Relaxed structures from a DFT study of these cases:
- an O vacancy near the interface of amorphous Al2O3 on bixbyite In2O3(001)
- an O vacancy with added F near the interface of amorphous Al2O3 on bixbyite In2O3(001)

They can include metastable forms and reference structures, such as a clean host or a free molecule. Learned potentials proposed many of the starting structures, and made any amorphous part.

A periodic cell (Al44FIn48O137, charge +1), relaxed in r2SCAN:
230
Lattice="10.1571 0 0 0 10.1571 0 0 0 26.5713" pbc="T T T"
O 6.452 4.02 0.117
O 1.951 4.531 0.264
O 3.855 9.439 0.333
In 2.631 7.76 0.935
In 7.85 2.689 1.107
In 0.063 4.949 1.082
In 7.582 7.75 1.133
In 0.183 9.823 1.061
In 5.263 0.558 1.241
In 2.686 2.782 1.229
In 5.308 5.443 1.219
O 9.291 1.239 2.086
O 1.166 6.437 2.13
O 6.289 9.091 2.121
O 4.177 4.036 2.213
O 3.974 6.795 2.304
O 1.693 9.165 2.397
O 3.641 1.333 2.537
O 8.712 4.134 2.468
O 6.758 6.333 2.5
O 9.05 8.655 2.456
O 6.479 1.737 2.613
O 1.344 3.634 2.663
In 7.804 0.125 3.316
In 2.634 5.247 3.302
In 0.46 7.765 3.645
In 9.953 2.675 3.674
In 5.494 7.76 3.654
In 4.899 2.684 3.751
In 2.642 0.158 3.982
In 7.768 5.23 4.045
O 3.986 8.731 4.744
O 1.331 1.712 4.823
O 6.423 3.684 4.824
O 9.084 6.814 4.79
O 6.77 9.195 4.844
O 8.72 1.275 4.863
O 3.639 4.148 4.896
O 1.715 6.363 4.869
O 9.188 4.038 5.248
O 6.3 6.446 5.224
O 1.233 9.118 5.199
O 4.083 1.344 5.27
In 0.139 0.507 6.213
In 2.671 2.717 6.216
In 7.758 2.705 6.222
In 5.204 4.908 6.232
In 0.142 5.593 6.208
In 2.661 7.788 6.202
In 7.739 7.788 6.201
In 5.218 9.98 6.197
O 6.319 1.376 7.194
O 1.254 4.064 7.2
O 4.09 6.455 7.193
O 9.17 9.133 7.164
O 8.725 6.372 7.544
O 3.633 9.22 7.535
O 1.703 1.296 7.575
O 9.098 1.745 7.636
O 6.785 4.135 7.562
O 1.333 6.832 7.636
O 6.404 8.77 7.619
O 4.01 3.679 7.671
In 7.741 0.188 8.399
In 2.676 5.266 8.425
In 0.479 2.723 8.747
In 4.856 7.814 8.737
In 9.956 7.808 8.736
In 5.561 2.726 8.78
In 2.681 0.191 9.091
In 7.77 5.25 9.082
O 6.417 6.837 9.806
O 4.01 1.76 9.931
O 9.105 3.67 9.888
O 1.337 8.78 9.882
O 8.744 9.254 9.916
O 6.784 1.304 9.973
O 1.695 4.164 9.973
O 3.634 6.409 9.971
O 1.243 1.394 10.339
O 6.363 4.079 10.333
O 9.2 6.45 10.308
O 4.091 9.175 10.318
In 7.751 7.823 11.213
In 5.18 0.551 11.335
In 2.647 2.735 11.311
In 7.767 2.716 11.301
In 0.126 4.902 11.3
In 5.256 5.66 11.269
In 2.683 7.848 11.297
In 0.151 10.021 11.293
O 4.117 4.109 12.15
O 6.34 9.169 12.172
O 1.236 6.463 12.326
O 9.194 1.399 12.396
O 6.815 6.451 12.575
O 9.143 8.758 12.602
O 6.409 1.779 12.734
O 8.713 4.134 12.654
O 4.025 6.926 12.727
O 1.718 9.231 12.678
O 3.58 1.411 12.799
O 1.322 3.686 12.755
In 7.762 0.099 13.384
In 2.712 5.303 13.393
In 4.877 2.816 13.749
In 0.435 7.772 13.805
In 5.549 7.846 13.851
In 9.963 2.768 13.958
In 7.908 5.406 14.108
In 2.597 0.15 14.276
O 4.532 9.598 14.681
O 3.771 4.209 14.82
O 7.061 8.916 14.839
O 8.968 7.005 14.903
O 1.043 1.45 15.111
O 6.115 5.83 15.126
O 8.627 0.997 15.248
O 2.029 6.209 15.248
O 6.378 2.961 15.337
O 9.263 4.209 15.354
O 1.071 8.964 15.439
Al 8.051 8.087 15.975
Al 10.125 0.164 16.118
Al 7.182 1.578 16.102
Al 5.993 4.479 16.225
Al 3.027 4.886 16.286
F 3.364 8.262 16.294
O 3.294 1.079 16.42
O 1.563 3.848 16.42
Al 4.449 9.888 16.479
Al 1.81 7.406 16.634
Al 0.083 4.869 16.672
Al 1.875 2.083 16.772
O 6.051 0.467 16.934
O 9.139 9.047 16.994
O 4.566 4.063 17.184
O 0.181 6.577 17.207
O 6.977 7.575 17.305
O 7.387 4.851 17.373
O 0.626 1.044 17.571
O 2.883 6.077 17.642
O 7.673 2.085 17.705
O 1.514 8.433 18.165
O 4.461 9.092 18.222
O 9.794 4.081 18.322
Al 8.084 3.583 18.436
Al 7.471 6.276 18.386
Al 9.901 8.08 18.371
O 2.401 2.846 18.523
Al 4.142 3.146 18.611
Al 5.936 8.238 18.616
Al 6.628 0.924 18.668
Al 2.92 8.899 19.084
Al 0.776 0.674 19.312
O 5.062 1.782 19.355
Al 1.039 3.655 19.366
Al 3.153 5.916 19.356
O 6.034 6.614 19.398
O 8.796 6.922 19.421
O 6.873 9.457 19.411
O 9.763 9.487 19.644
O 6.964 3.934 19.742
O 2.505 0.322 19.754
O 4.189 4.479 19.782
O 7.755 1.403 20.136
O 3.282 7.524 20.109
O 0.303 2.216 20.161
O 1.686 5.182 20.168
Al 5.941 5.3 20.693
Al 8.254 9.819 20.65
Al 3.991 0.998 20.809
Al 6.575 2.529 20.959
Al 8.547 6.774 21.253
Al 9.286 2.211 21.567
O 3.173 2.456 21.585
O 4.45 5.967 21.616
O 5.599 1.182 21.74
Al 3.873 4.189 21.65
O 7.323 5.67 21.743
O 7.828 8.366 21.735
O 5.577 3.808 21.827
O 3.788 9.527 21.759
Al 1.59 5.937 21.871
O 9.216 0.485 22.019
O 9.986 6.042 22.023
Al 3.945 7.653 21.954
O 7.83 2.927 22.156
O 0.17 3.347 22.512
O 2.464 4.572 22.674
O 2.313 7.351 22.668
Al 1.834 2.768 22.846
O 1.516 0.926 22.94
Al 6.943 4.153 23.148
Al 2.977 10.109 23.188
Al 6.887 8.277 23.315
Al 0.029 0.039 23.41
Al 9.869 4.863 23.436
O 5.156 7.77 23.406
Al 5.737 1.144 23.491
O 0.098 8.521 23.923
O 6.908 9.995 23.979
O 4.114 0.894 24.138
O 6.111 5.379 24.128
O 6.171 2.688 24.189
O 8.388 4.609 24.244
O 7.925 7.359 24.398
O 0.866 5.806 24.458
Al 1.733 7.676 24.47
O 1.664 3.105 24.617
O 2.489 9.304 24.622
O 9.501 1.026 24.778
Al 4.81 6.375 24.773
O 4.097 4.535 25.239
Al 2.329 4.849 25.152
Al 7.436 5.8 25.265
O 3.101 6.752 25.314
Al 7.921 0.34 25.37
Al 9.419 7.759 25.378
Al 0.465 2.22 25.586
Al 5.249 3.239 25.584
Al 3.211 0.439 25.741
O 5.981 6.731 26.235
O 0.871 8.023 26.281
O 8.607 9.133 26.296
O 4.2 1.984 26.437
O 1.582 1.131 26.527
O 6.936 1.156 26.515
O 8.764 6.335 26.523
O 9.59 3.207 26.56

A periodic cell (Al44FIn48O137, charge +1), relaxed in r2SCAN:
230
Lattice="10.1571 0 0 0 10.1571 0 0 0 26.5713" pbc="T T T"
O 6.498 4.043 0.111
O 1.966 4.527 0.267
O 3.882 9.477 0.341
In 2.679 7.775 0.944
In 7.878 2.703 1.107
In 0.086 4.97 1.072
In 7.603 7.762 1.135
In 0.214 9.837 1.057
In 5.292 0.579 1.241
In 2.707 2.795 1.228
In 5.347 5.439 1.249
O 9.316 1.249 2.083
O 1.2 6.446 2.132
O 6.311 9.104 2.127
O 4.204 4.039 2.223
O 4.008 6.799 2.329
O 1.721 9.175 2.403
O 3.664 1.345 2.538
O 8.742 4.142 2.472
O 6.793 6.346 2.517
O 9.075 8.667 2.46
O 6.506 1.75 2.616
O 1.373 3.641 2.675
In 7.827 0.13 3.311
In 2.657 5.253 3.303
In 0.482 7.77 3.639
In 9.977 2.68 3.667
In 5.518 7.767 3.656
In 4.919 2.684 3.753
In 2.663 0.162 3.978
In 7.793 5.232 4.047
O 1.349 1.711 4.824
O 6.443 3.688 4.819
O 9.108 6.816 4.792
O 4.006 8.732 4.751
O 6.792 9.2 4.846
O 8.743 1.276 4.859
O 3.658 4.149 4.901
O 1.734 6.364 4.873
O 6.318 6.447 5.23
O 1.252 9.117 5.202
O 4.098 1.344 5.271
O 9.209 4.037 5.25
In 0.156 0.504 6.206
In 2.685 2.715 6.21
In 7.778 2.701 6.211
In 5.221 4.907 6.226
In 0.162 5.592 6.201
In 2.675 7.786 6.2
In 7.755 7.785 6.192
In 5.229 9.972 6.19
O 6.336 1.368 7.172
O 1.268 4.058 7.198
O 4.102 6.447 7.198
O 9.186 9.127 7.161
O 6.798 4.127 7.548
O 8.737 6.368 7.542
O 3.643 9.214 7.539
O 1.717 1.292 7.577
O 9.114 1.736 7.634
O 1.346 6.826 7.637
O 6.414 8.757 7.616
O 4.021 3.67 7.671
In 7.755 0.173 8.376
In 2.683 5.255 8.416
In 0.498 2.714 8.743
In 4.864 7.805 8.733
In 9.96 7.796 8.728
In 5.57 2.703 8.752
In 2.678 0.176 9.091
In 7.779 5.243 9.066
O 6.416 6.822 9.817
O 6.79 1.274 9.935
O 4.017 1.744 9.938
O 9.121 3.673 9.864
O 1.329 8.768 9.88
O 8.726 9.225 9.915
O 1.716 4.15 9.975
O 3.628 6.394 9.974
O 6.369 4.057 10.29
O 9.209 6.446 10.312
O 4.091 9.159 10.313
O 1.251 1.382 10.351
In 5.241 5.597 11.231
In 7.746 7.793 11.224
In 5.2 0.531 11.3
In 2.674 2.709 11.322
In 7.781 2.708 11.255
In 0.148 4.904 11.284
In 2.68 7.839 11.295
In 0.113 10.008 11.274
O 4.134 4.059 12.171
O 6.282 9.114 12.217
O 9.171 1.375 12.371
O 1.233 6.457 12.376
O 6.414 1.799 12.633
O 8.742 4.133 12.617
O 6.83 6.331 12.557
O 9.08 8.775 12.621
O 1.691 9.223 12.639
O 1.357 3.676 12.738
O 4.033 6.907 12.713
O 3.605 1.316 12.868
In 7.671 0.116 13.413
In 2.727 5.295 13.4
In 4.922 2.766 13.824
In 5.637 7.65 13.817
In 0.383 7.789 13.813
In 9.951 2.781 13.871
In 7.88 5.304 14.148
In 2.391 0.24 14.239
O 3.777 4.22 14.815
O 8.876 7.021 14.858
O 6.88 8.952 14.887
O 0.965 1.559 15.114
O 6.694 3.551 15.074
F 4.128 9.06 15.079
O 8.603 1.089 15.194
O 5.718 1.238 15.209
O 6.095 6.113 15.235
O 9.306 4.173 15.328
O 2.209 6.345 15.306
O 1.019 9.102 15.33
Al 7.194 1.977 15.78
Al 7.951 8.086 15.953
Al 10.056 0.22 16.091
Al 4.719 0.203 16.154
O 3.223 1.101 16.21
Al 6.036 4.717 16.266
Al 3.066 4.893 16.304
O 1.57 3.898 16.428
Al 1.845 2.117 16.74
Al 10.153 4.734 16.741
Al 1.691 7.136 16.818
O 9.101 9.06 16.922
O 4.63 4.061 17.122
O 0.079 6.459 17.203
O 7.466 4.849 17.396
O 7.029 7.579 17.354
O 0.582 1.082 17.544
O 7.256 2.039 17.543
O 5.527 9.874 17.589
O 2.85 6.031 17.711
O 1.451 8.461 18.001
O 9.74 3.896 18.329
Al 7.976 3.426 18.434
Al 7.582 6.301 18.404
Al 9.832 8.154 18.361
O 2.434 2.772 18.456
Al 4.158 3.195 18.584
Al 5.833 8.262 18.595
Al 6.484 0.796 18.725
O 4.115 7.976 18.968
Al 0.739 0.712 19.286
O 4.976 1.78 19.361
Al 1.085 3.588 19.373
O 6.191 6.569 19.394
O 8.888 6.956 19.444
Al 2.575 8.701 19.359
Al 3.359 6.198 19.459
O 6.806 9.387 19.59
O 9.731 9.534 19.606
O 2.438 0.256 19.749
O 6.902 3.893 19.72
O 4.279 4.542 19.688
O 7.697 1.439 20.011
O 0.302 2.193 20.191
O 1.868 4.873 20.273
O 2.087 7.315 20.309
Al 5.944 5.304 20.61
Al 8.223 9.833 20.663
Al 3.93 0.999 20.777
Al 6.504 2.559 20.931
O 4.292 6.271 21.216
Al 8.569 6.784 21.261
O 3.105 2.466 21.517
Al 3.706 4.218 21.454
Al 9.295 2.273 21.604
O 5.546 1.217 21.728
O 7.315 5.671 21.728
Al 1.656 6.16 21.662
O 5.46 3.937 21.806
O 7.893 8.371 21.795
O 3.732 9.497 21.765
O 9.168 0.536 22.013
O 10.048 6.114 22.011
O 7.777 2.949 22.102
Al 3.992 7.724 22.208
O 0.167 3.398 22.529
O 2.516 4.672 22.711
Al 1.843 2.854 22.837
O 1.488 0.973 22.936
O 2.402 7.352 22.867
Al 6.944 4.231 23.098
Al 2.931 -0.001 23.202
Al 6.949 8.294 23.35
Al 0.005 0.073 23.401
Al 9.951 4.96 23.421
Al 5.736 1.184 23.48
O 5.224 7.749 23.492
O 0.112 8.569 23.948
O 6.91 10.024 23.978
O 4.11 0.927 24.113
O 6.172 2.731 24.16
O 8.429 4.664 24.179
O 6.125 5.4 24.161
O 7.955 7.369 24.434
Al 1.758 7.71 24.548
O 1.685 3.141 24.613
O 0.862 5.871 24.563
O 2.497 9.358 24.657
O 9.499 1.062 24.776
Al 4.837 6.365 24.893
Al 2.341 4.873 25.153
O 4.123 4.592 25.314
Al 7.486 5.79 25.273
Al 7.932 0.361 25.375
O 3.141 6.816 25.446
Al 9.45 7.774 25.394
Al 0.479 2.253 25.576
Al 5.282 3.275 25.577
Al 3.235 0.48 25.749
O 6.027 6.743 26.286
O 0.882 8.075 26.319
O 8.615 9.154 26.302
O 4.23 2.014 26.427
O 1.6 1.171 26.53
O 6.947 1.186 26.511
O 8.796 6.344 26.543
O 9.6 3.233 26.552

A periodic cell (Al44FIn48O137, charge +1), relaxed in HSE06:
230
Lattice="10.1571 0 0 0 10.1571 0 0 0 26.5713" pbc="T T T"
O 6.455 4 0.168
O 1.952 4.498 0.266
O 3.874 9.486 0.362
In 2.682 7.781 0.957
In 7.874 2.693 1.122
In 0.089 4.955 1.085
In 0.215 9.841 1.079
In 2.714 2.793 1.245
In 7.617 7.762 1.152
In 5.293 0.575 1.252
In 5.359 5.437 1.273
O 9.314 1.246 2.102
O 1.199 6.435 2.142
O 6.318 9.098 2.134
O 4.196 4.048 2.242
O 4.011 6.797 2.333
O 1.718 9.173 2.416
O 8.745 4.137 2.482
O 6.799 6.349 2.528
O 9.079 8.671 2.477
O 3.667 1.347 2.553
O 6.501 1.735 2.63
O 1.377 3.636 2.687
In 7.828 0.131 3.324
In 2.656 5.25 3.314
In 0.487 7.765 3.646
In 9.982 2.679 3.678
In 5.524 7.771 3.664
In 4.92 2.686 3.762
In 2.668 0.163 3.989
In 7.798 5.231 4.056
O 1.353 1.708 4.835
O 6.446 3.69 4.824
O 9.113 6.813 4.8
O 4.013 8.735 4.757
O 8.75 1.28 4.866
O 3.663 4.148 4.913
O 1.737 6.366 4.878
O 6.794 9.198 4.853
O 6.324 6.447 5.234
O 1.26 9.118 5.206
O 4.102 1.345 5.279
O 9.211 4.04 5.256
In 0.161 0.506 6.211
In 2.691 2.716 6.218
In 7.783 2.704 6.215
In 5.224 4.91 6.231
In 0.166 5.593 6.208
In 2.68 7.788 6.204
In 7.759 7.787 6.197
In 5.234 9.975 6.196
O 6.344 1.371 7.175
O 1.276 4.062 7.203
O 4.104 6.449 7.203
O 9.188 9.132 7.161
O 8.744 6.374 7.546
O 3.649 9.215 7.543
O 1.72 1.298 7.583
O 9.121 1.739 7.633
O 6.802 4.129 7.55
O 1.349 6.826 7.636
O 6.416 8.764 7.617
O 4.028 3.677 7.676
In 7.76 0.179 8.373
In 2.688 5.261 8.418
In 0.501 2.722 8.745
In 4.868 7.809 8.732
In 9.966 7.802 8.726
In 5.577 2.709 8.752
In 2.682 0.182 9.093
In 7.784 5.247 9.066
O 6.418 6.823 9.814
O 6.797 1.288 9.93
O 4.024 1.749 9.942
O 9.126 3.683 9.867
O 1.334 8.776 9.875
O 8.733 9.229 9.904
O 1.717 4.16 9.972
O 3.634 6.406 9.975
O 1.258 1.393 10.348
O 6.374 4.065 10.287
O 9.214 6.453 10.309
O 4.093 9.168 10.308
In 5.244 5.601 11.227
In 7.747 7.801 11.211
In 5.209 0.537 11.291
In 2.681 2.725 11.318
In 7.782 2.718 11.255
In 0.156 4.918 11.283
In 2.688 7.851 11.297
In 0.116 10.021 11.261
O 4.135 4.073 12.173
O 6.292 9.125 12.204
O 9.17 1.387 12.367
O 1.243 6.468 12.395
O 6.834 6.338 12.546
O 6.412 1.8 12.625
O 8.749 4.144 12.61
O 9.077 8.793 12.596
O 1.693 9.241 12.617
O 1.362 3.696 12.728
O 4.04 6.913 12.714
O 3.598 1.333 12.867
In 7.675 0.121 13.404
In 2.737 5.307 13.414
In 4.921 2.761 13.822
In 5.652 7.645 13.805
In 0.367 7.819 13.789
In 9.96 2.797 13.854
In 7.887 5.308 14.142
In 2.376 0.26 14.226
O 3.786 4.215 14.814
O 8.884 7.023 14.838
O 6.891 8.941 14.865
O 0.955 1.582 15.106
O 6.696 3.543 15.073
F 4.129 9.073 15.072
O 8.59 1.082 15.192
O 5.711 1.241 15.214
O 6.119 6.104 15.223
O 9.307 4.17 15.314
O 2.245 6.329 15.343
O 0.985 9.148 15.27
Al 7.188 1.972 15.784
Al 7.955 8.078 15.941
Al 10.046 0.226 16.075
Al 4.708 0.206 16.154
O 3.212 1.1 16.192
Al 6.041 4.711 16.258
Al 3.075 4.873 16.311
O 1.57 3.89 16.43
Al 1.84 2.111 16.733
Al 10.147 4.711 16.736
Al 1.698 7.066 16.865
O 9.107 9.05 16.908
O 4.638 4.056 17.125
O 0.07 6.43 17.199
O 7.032 7.579 17.349
O 7.463 4.847 17.4
O 0.587 1.069 17.535
O 7.254 2.035 17.548
O 5.517 9.878 17.591
O 2.853 5.986 17.745
O 1.451 8.428 17.995
O 9.736 3.881 18.325
Al 7.97 3.425 18.434
Al 7.584 6.304 18.401
Al 9.826 8.161 18.351
O 2.435 2.764 18.454
Al 4.158 3.193 18.589
Al 5.834 8.262 18.591
Al 6.476 0.797 18.731
O 4.117 7.965 18.962
Al 0.744 0.711 19.279
O 4.971 1.777 19.369
Al 1.089 3.584 19.369
O 6.196 6.566 19.392
O 8.888 6.962 19.438
Al 2.577 8.686 19.354
Al 3.371 6.189 19.477
O 6.809 9.387 19.582
O 9.732 9.537 19.595
O 2.437 0.239 19.747
O 6.907 3.885 19.727
O 4.288 4.534 19.698
O 7.692 1.433 20.023
O 0.302 2.189 20.185
O 1.874 4.864 20.275
O 2.103 7.309 20.319
Al 5.95 5.3 20.612
Al 8.227 9.831 20.657
Al 3.928 0.996 20.786
Al 6.503 2.558 20.941
O 4.296 6.268 21.219
Al 8.572 6.784 21.258
O 3.103 2.46 21.522
Al 3.708 4.209 21.454
Al 9.291 2.267 21.6
O 5.539 1.222 21.738
O 7.321 5.67 21.726
Al 1.667 6.151 21.667
O 5.464 3.939 21.813
O 7.894 8.372 21.792
O 3.73 9.499 21.777
O 9.18 0.531 22.011
O 10.055 6.115 22.007
O 7.776 2.942 22.113
Al 3.992 7.721 22.213
O 0.162 3.397 22.52
O 2.513 4.663 22.704
Al 1.835 2.854 22.836
O 1.492 0.974 22.95
O 2.41 7.343 22.877
Al 6.95 4.232 23.106
Al 2.937 0.004 23.214
Al 6.948 8.307 23.347
Al 0.009 0.078 23.41
Al 9.965 4.962 23.416
Al 5.734 1.194 23.489
O 5.231 7.744 23.489
O 0.125 8.577 23.963
O 6.909 10.033 23.983
O 4.113 0.929 24.128
O 6.17 2.736 24.176
O 8.438 4.688 24.175
O 6.137 5.401 24.174
O 7.962 7.404 24.44
O 1.665 3.146 24.609
O 0.877 5.87 24.561
Al 1.77 7.707 24.558
O 2.509 9.356 24.665
O 9.497 1.063 24.782
Al 4.839 6.353 24.907
Al 2.335 4.863 25.16
O 4.117 4.589 25.302
Al 7.502 5.833 25.255
Al 7.933 0.36 25.384
Al 9.461 7.795 25.408
O 3.149 6.816 25.468
Al 0.475 2.257 25.588
Al 5.272 3.271 25.591
Al 3.232 0.481 25.763
O 6.037 6.724 26.297
O 0.892 8.083 26.332
O 8.626 9.164 26.322
O 4.219 2.01 26.441
O 1.593 1.174 26.542
O 6.95 1.172 26.528
O 8.801 6.359 26.544
O 9.588 3.227 26.567

A periodic cell (Al44FIn48O138, charge -1), relaxed in r2SCAN:
231
Lattice="10.1571 0 0 0 10.1571 0 0 0 26.5713" pbc="T T T"
O 6.506 4.044 0.088
O 1.944 4.512 0.228
O 3.877 9.459 0.323
In 2.666 7.76 0.935
In 7.866 2.689 1.109
In 0.08 4.948 1.072
In 7.601 7.749 1.143
In 0.203 9.824 1.062
In 5.278 0.563 1.238
In 2.695 2.788 1.21
In 5.347 5.434 1.242
O 9.301 1.235 2.074
O 1.186 6.439 2.118
O 6.302 9.091 2.123
O 4.203 4.018 2.166
O 4.001 6.788 2.308
O 1.716 9.156 2.389
O 3.643 1.331 2.505
O 8.725 4.132 2.469
O 6.789 6.332 2.514
O 9.071 8.655 2.46
O 6.495 1.736 2.601
O 1.344 3.636 2.641
In 7.816 0.118 3.327
In 2.643 5.248 3.285
In 4.908 2.678 3.735
In 9.96 2.675 3.676
In 0.475 7.753 3.656
In 5.516 7.75 3.672
In 2.666 0.132 3.971
In 7.792 5.222 4.065
O 3.993 8.697 4.746
O 1.334 1.684 4.789
O 6.447 3.667 4.805
O 3.642 4.139 4.804
O 9.096 6.809 4.801
O 6.783 9.18 4.845
O 8.732 1.274 4.855
O 1.721 6.355 4.862
O 4.096 1.299 5.204
O 6.315 6.426 5.226
O 1.245 9.107 5.194
O 9.21 4.032 5.258
In 0.144 0.49 6.221
In 2.661 2.687 6.154
In 7.764 2.702 6.248
In 5.206 4.873 6.21
In 0.165 5.587 6.239
In 2.67 7.763 6.224
In 7.741 7.771 6.227
In 5.222 9.978 6.21
O 6.34 1.362 7.174
O 1.295 4.055 7.195
O 4.102 6.414 7.19
O 9.168 9.122 7.17
O 4.066 3.526 7.422
O 3.631 9.218 7.526
O 1.704 1.272 7.556
O 9.119 1.735 7.63
O 6.8 4.142 7.578
O 8.733 6.364 7.558
O 1.331 6.827 7.636
O 6.395 8.752 7.619
In 7.734 0.187 8.404
In 2.745 5.223 8.454
In 0.52 2.715 8.753
In 5.554 2.784 8.811
In 4.836 7.825 8.765
In 9.961 7.804 8.762
In 2.686 0.196 9.104
In 7.803 5.247 9.117
F 4.285 4.325 9.69
O 6.393 6.833 9.829
O 6.797 1.32 9.942
O 4.025 1.719 9.92
O 9.174 3.665 9.867
O 3.51 6.602 9.934
O 1.305 8.822 9.886
O 8.704 9.234 9.932
O 1.684 4.167 9.983
O 9.209 6.468 10.337
O 4.097 9.216 10.334
O 1.275 1.408 10.36
O 6.579 4.103 10.428
In 5.228 5.593 11.224
In 5.215 0.565 11.329
In 7.854 2.707 11.299
In 2.746 2.765 11.298
In 0.165 4.91 11.304
In 7.713 7.802 11.269
In 2.673 7.896 11.324
In 0.12 10.036 11.288
O 6.291 9.148 12.238
O 4.189 4.051 12.267
O 9.218 1.387 12.406
O 1.239 6.457 12.375
O 6.804 6.385 12.61
O 9.093 8.789 12.633
O 6.461 1.813 12.66
O 8.819 4.14 12.67
O 4.035 6.893 12.676
O 1.665 9.234 12.679
O 1.416 3.675 12.763
O 3.644 1.331 12.853
In 7.687 0.14 13.435
In 2.764 5.301 13.404
In 0.389 7.771 13.796
In 4.944 2.759 13.864
In 10.041 2.768 13.922
In 5.528 7.758 13.907
In 7.885 5.331 14.139
In 2.582 0.097 14.275
O 3.876 4.307 14.863
O 8.927 7.002 14.891
O 6.975 8.984 14.897
O 4.163 9.056 15.003
O 1.081 1.432 15.1
O 6.737 3.589 15.085
O 8.695 1.129 15.218
O 5.806 1.268 15.232
O 6.137 6.185 15.271
O 2.142 6.3 15.271
O 9.352 4.175 15.363
O 1.114 8.917 15.458
Al 7.271 2.018 15.787
Al 7.99 8.085 15.953
Al 4.787 0.147 16.093
Al 10.138 0.187 16.097
Al 6.014 4.753 16.234
O 3.355 1.174 16.299
Al 3.068 4.96 16.307
O 1.62 3.888 16.445
Al 1.923 2.099 16.737
Al 0.071 4.794 16.735
Al 1.683 7.345 16.66
O 9.137 9.069 16.934
O 4.652 4.106 17.153
O 0.136 6.525 17.223
O 7.458 4.886 17.39
O 7.065 7.623 17.375
O 0.629 1.09 17.541
O 7.321 2.066 17.561
O 5.585 9.905 17.59
O 2.888 6.159 17.655
O 1.465 8.529 18.034
O 9.769 3.954 18.334
Al 8.001 3.492 18.404
Al 7.571 6.323 18.4
Al 9.866 8.126 18.357
O 2.453 2.776 18.491
Al 4.173 3.203 18.567
Al 5.858 8.316 18.576
Al 6.528 0.819 18.714
O 4.151 8.038 19.005
Al 0.752 0.698 19.271
O 5.022 1.82 19.391
Al 1.092 3.579 19.371
Al 3.44 6.268 19.391
O 6.177 6.584 19.389
Al 2.589 8.721 19.369
O 8.884 6.948 19.451
O 6.82 9.409 19.609
O 9.742 9.524 19.621
O 6.929 3.905 19.72
O 4.276 4.571 19.667
O 2.452 0.273 19.778
O 7.724 1.441 20.049
O 0.295 2.179 20.172
O 1.87 4.825 20.33
O 2.114 7.298 20.284
Al 5.938 5.303 20.596
Al 8.236 9.827 20.666
Al 3.934 1.013 20.773
Al 6.481 2.559 20.909
O 4.299 6.277 21.215
Al 8.56 6.778 21.252
Al 3.665 4.24 21.419
O 3.099 2.469 21.521
Al 9.252 2.26 21.554
Al 1.655 6.158 21.633
O 5.537 1.213 21.734
O 7.302 5.672 21.73
O 5.436 3.939 21.784
O 7.894 8.363 21.801
O 3.735 9.492 21.769
O 9.161 0.532 22.023
O 10.044 6.113 21.997
O 7.75 2.946 22.102
Al 3.988 7.722 22.2
O 0.143 3.384 22.501
O 2.517 4.671 22.745
Al 1.822 2.848 22.816
O 2.389 7.353 22.849
O 1.483 0.964 22.932
Al 6.925 4.229 23.08
Al 2.927 10.151 23.193
Al 6.943 8.282 23.345
Al 0 0.07 23.399
Al 9.939 4.948 23.396
Al 5.732 1.178 23.477
O 5.216 7.742 23.492
O 0.098 8.564 23.943
O 6.902 10.012 23.977
O 4.108 0.909 24.112
O 6.158 2.726 24.155
O 8.419 4.658 24.165
O 6.114 5.391 24.154
O 7.944 7.355 24.433
O 0.84 5.87 24.547
Al 1.745 7.701 24.531
O 1.658 3.127 24.593
O 2.484 9.35 24.646
O 9.49 1.047 24.779
Al 4.826 6.356 24.885
Al 2.329 4.859 25.109
O 4.114 4.583 25.311
Al 7.475 5.771 25.271
Al 7.925 0.345 25.374
O 3.129 6.807 25.422
Al 9.442 7.755 25.388
Al 0.467 2.243 25.571
Al 5.273 3.269 25.572
Al 3.228 0.469 25.74
O 6.016 6.736 26.277
O 0.873 8.064 26.307
O 8.607 9.137 26.299
O 4.224 2.002 26.411
O 1.592 1.16 26.517
O 6.936 1.174 26.502
O 9.582 3.218 26.544
O 8.785 6.33 26.54
